Relaxed point defects in Te2Ga2IBrC4H12 (P1)

Each is one defect in a periodic cell, named by the atoms that it adds and removes. Nearby atoms may have rearranged, and its site needn't be the most stable one. Unless it was free, the lattice is the bulk crystal's, which may come from another functional.

Zn in place of one Ga atom (Br4C16Ga7H48I4Te8Zn, charge -1), relaxed in r2SCAN+rVV10:
88
Lattice="-8.1685 -7.0866 -0.0205 -8.1871 7.0853 0.0313 0.3738 0.1061 -11.5954" pbc="T T T"
Ga -1.603 -1.086 -10.453
Zn -7.775 -4.623 -10.361
Ga -13.956 -1.088 -10.436
Ga -9.838 -1.14 -10.42
Ga -5.712 -1.139 -10.426
Ga -7.79 2.446 -10.406
Ga -11.925 2.473 -10.42
Ga -3.653 2.472 -10.424
Br -13.885 -1.13 -8.15
Br -1.633 -1.132 -8.165
Br -9.812 -1.095 -8.137
Br -5.699 -1.09 -8.141
I -7.755 -4.652 -7.893
I -11.862 2.436 -7.944
I -7.768 2.437 -7.93
I -3.676 2.431 -7.949
H -11.666 -2.192 -5.678
H -7.582 -2.159 -5.657
H -3.487 -2.196 -5.677
H -7.577 4.903 -5.657
H -9.62 1.237 -5.581
H -5.511 1.236 -5.582
H -1.456 1.246 -5.593
H -13.664 1.237 -5.537
H -4.861 -3.15 -5.115
H -8.954 -3.108 -5.103
H -4.878 3.945 -5.108
H -8.956 3.951 -5.105
H -13.087 -1.383 -5.017
H -8.996 -1.35 -4.976
H -4.907 -1.393 -5.006
H -11.027 0.363 -4.979
H -6.921 0.365 -4.983
H -2.855 0.358 -4.986
H -8.992 5.708 -4.982
H -6.844 -4.969 -4.892
C -12.438 -2.258 -4.904
C -4.253 -2.265 -4.897
C -8.346 -2.226 -4.876
H -15.07 0.359 -4.945
H -10.987 2.124 -4.904
H -6.879 2.126 -4.914
H -2.825 2.118 -4.906
C -8.344 4.832 -4.879
C -10.375 1.222 -4.789
C -6.269 1.224 -4.793
C -2.207 1.221 -4.797
C -14.419 1.216 -4.745
C -11.835 -2.335 -3.508
C -7.731 -2.314 -3.485
C -3.64 -2.336 -3.504
C -7.733 4.746 -3.486
H -11.188 -3.211 -3.393
H -7.083 -3.191 -3.386
C -13.791 1.14 -3.361
C -9.744 1.155 -3.405
C -5.643 1.162 -3.407
C -1.57 1.154 -3.416
H -11.175 3.877 -3.363
H -7.086 3.868 -3.382
H -9.093 -5.066 -3.25
H -11.223 -1.453 -3.282
H -3.032 -1.45 -3.286
H -7.117 -1.435 -3.255
H -9.128 0.258 -3.285
H -5.028 0.265 -3.282
H -0.951 0.259 -3.299
H -7.121 5.626 -3.258
H -13.173 0.244 -3.244
H -13.149 2.006 -3.161
H -9.098 2.02 -3.215
H -4.997 2.027 -3.218
H -12.611 -2.399 -2.736
H -8.501 -2.387 -2.708
H -4.411 -2.404 -2.728
H -8.505 4.678 -2.71
H -14.556 1.113 -2.575
H -10.506 1.136 -2.617
H -6.409 1.146 -2.622
H -2.327 1.134 -2.623
Te -10.185 -3.552 -0.063
Te -6.122 -3.549 -0.066
Te -16.329 -0.002 -0.036
Te -12.249 -0.012 -0.006
Te -8.151 -0.028 0
Te -4.057 -0.008 -0.02
Te -10.213 3.515 -0.017
Te -6.116 3.515 -0.015

Zn in place of one Ga atom (Br4C16Ga7H48I4Te8Zn, atomic moments summing to 0.7 μB), loosely relaxed in r2SCAN+rVV10:
88
Lattice="-8.1685 -7.0866 -0.0205 -8.1871 7.0853 0.0313 0.3738 0.1061 -11.5954" pbc="T T T"
Te -5.713 3.602 -11.558
Te -9.841 3.604 -11.542
Zn -7.752 -4.632 -10.568
Ga -9.809 -1.101 -10.45
Ga -5.718 -1.103 -10.463
Ga -11.961 2.456 -10.475
Ga -3.578 2.459 -10.456
Ga -13.92 -1.119 -10.392
Ga -1.606 -1.108 -10.387
Ga -7.772 2.42 -10.343
Br -9.799 -1.014 -8.181
Br -5.697 -1.016 -8.168
Br -13.845 -1.201 -8.103
Br -1.632 -1.202 -8.092
I -7.751 -4.614 -8.006
I -12.275 2.441 -7.952
I -3.253 2.436 -7.973
I -7.742 2.424 -7.878
H -11.665 -2.176 -5.68
H -3.487 -2.222 -5.661
H -7.583 -2.142 -5.69
H -9.664 1.25 -5.62
H -5.456 1.266 -5.561
H -7.573 4.894 -5.601
H -13.713 1.196 -5.529
H -1.389 1.207 -5.526
H -4.867 -3.158 -5.076
H -8.953 -3.109 -5.136
H -8.952 3.934 -5.056
H -4.864 3.93 -5.126
H -13.105 -1.4 -5.02
H -9.009 -1.351 -5.018
H -4.899 -1.398 -4.996
H -11.069 0.373 -5.013
H -6.875 0.382 -4.996
H -6.89 -4.977 -4.904
C -12.441 -2.265 -4.913
C -4.251 -2.274 -4.878
C -8.352 -2.22 -4.914
H -15.134 0.346 -4.929
H -2.816 0.348 -4.944
H -11.035 2.137 -4.948
H -6.84 2.143 -4.902
H -2.769 2.111 -4.884
H -8.995 5.691 -4.927
C -10.421 1.237 -4.829
C -6.229 1.241 -4.785
C -2.163 1.207 -4.752
C -8.344 4.817 -4.826
C -14.477 1.202 -4.744
C -11.841 -2.339 -3.515
C -7.739 -2.296 -3.521
C -3.632 -2.329 -3.487
H -11.185 -3.208 -3.402
H -7.087 -3.17 -3.416
C -13.846 1.143 -3.36
C -9.788 1.181 -3.445
C -5.624 1.168 -3.39
C -1.553 1.155 -3.358
C -7.735 4.732 -3.432
H -11.24 -1.451 -3.285
H -7.132 -1.411 -3.296
H -3.018 -1.444 -3.282
H -9.167 0.287 -3.323
H -5.011 0.268 -3.265
H -9.145 2.05 -3.26
H -11.17 3.881 -3.34
H -7.087 3.854 -3.33
H -9.076 -5.065 -3.19
H -13.227 0.248 -3.239
H -0.942 0.256 -3.221
H -13.204 2.012 -3.172
H -4.981 2.032 -3.183
H -7.126 5.613 -3.202
H -12.622 -2.415 -2.749
H -8.514 -2.369 -2.749
H -4.402 -2.384 -2.709
H -10.551 1.162 -2.657
H -8.512 4.661 -2.661
H -14.612 1.123 -2.575
H -6.404 1.145 -2.62
H -2.33 1.147 -2.584
Te -10.161 -3.516 -0.127
Te -6.11 -3.514 -0.135
Te -12.262 -0.029 -0.022
Te -8.142 0.001 -0.047
Te -4.006 -0.027 -0.017
Te -8.151 7.011 0.029

Zn in place of one Ga atom (Br4C16Ga7H48I4Te8Zn, charge +1, atomic moments summing to 1.4 μB), relaxed in r2SCAN+rVV10:
88
Lattice="-8.1685 -7.0866 -0.0205 -8.1871 7.0853 0.0313 0.3738 0.1061 -11.5954" pbc="T T T"
Te -5.72 -3.474 -11.526
Ga -3.718 2.49 -10.588
Ga -7.885 -4.592 -10.477
Ga -13.898 -1.006 -10.472
Ga -7.732 2.437 -10.533
Zn -9.858 -1.075 -10.392
Ga -1.641 -1.074 -10.4
Ga -11.808 2.39 -10.402
Ga -5.763 -1.087 -10.336
Br -13.951 -0.926 -8.186
Br -9.837 -1.164 -8.071
Br -5.655 -1.221 -8.057
Br -1.621 -1.139 -8.115
I -8.21 -4.547 -7.984
I -7.426 2.475 -7.994
I -3.954 2.539 -8.034
I -11.424 2.261 -7.928
H -11.67 -2.197 -5.683
H -7.566 4.918 -5.66
H -7.536 -2.235 -5.574
H -3.452 -2.23 -5.625
H -1.488 1.17 -5.609
H -13.695 1.295 -5.642
H -9.5 1.208 -5.487
H -5.488 1.201 -5.543
H -4.829 -3.198 -5.084
H -15.122 0.421 -5.074
H -8.929 3.931 -5.11
H -4.883 3.933 -5.1
H -6.886 -4.901 -5.017
H -8.924 -3.174 -5.002
H -13.098 -1.392 -5.028
H -4.892 -1.438 -4.979
H -2.925 0.351 -4.997
H -2.835 2.116 -4.959
H -9.009 5.69 -4.998
C -12.445 -2.264 -4.912
C -4.234 -2.305 -4.861
H -8.954 -1.414 -4.918
H -10.945 0.357 -4.932
H -6.918 0.358 -4.945
C -14.47 1.277 -4.867
H -10.885 2.121 -4.861
H -6.858 2.123 -4.897
C -8.34 4.83 -4.89
C -8.308 -2.29 -4.798
C -6.259 1.215 -4.764
C -2.252 1.198 -4.824
C -10.29 1.211 -4.727
C -3.639 -2.363 -3.459
C -11.837 -2.327 -3.517
C -13.864 1.198 -3.472
C -7.732 4.769 -3.494
H -11.191 -3.205 -3.4
C -7.695 -2.353 -3.405
C -1.619 1.142 -3.44
C -5.637 1.167 -3.376
H -7.074 3.9 -3.382
H -9.128 -5.086 -3.284
H -7.053 -3.233 -3.287
H -11.226 -1.443 -3.302
H -1.017 0.237 -3.312
H -13.257 0.294 -3.348
C -9.701 1.146 -3.324
H -13.214 2.057 -3.265
H -11.172 3.851 -3.306
H -7.134 5.661 -3.276
H -7.08 -1.47 -3.194
H -3.039 -1.472 -3.238
H -9.104 0.239 -3.182
H -5.027 0.266 -3.245
H -4.987 2.032 -3.196
H -9.048 2.005 -3.123
H -12.617 -2.385 -2.747
H -4.426 -2.431 -2.698
H -2.385 1.146 -2.655
H -14.644 1.18 -2.702
H -8.512 4.694 -2.726
H -8.474 -2.405 -2.634
H -10.493 1.145 -2.566
H -6.41 1.16 -2.597
Te -10.235 -3.504 -0.142
Te -12.226 -0.007 -0.094
Te -0.021 0.017 -0.057
Te -6.132 3.615 -0.133
Te -8.135 -0.054 -0.006
Te -4.091 -0.058 -0.011
Te -10.183 3.553 -0.029
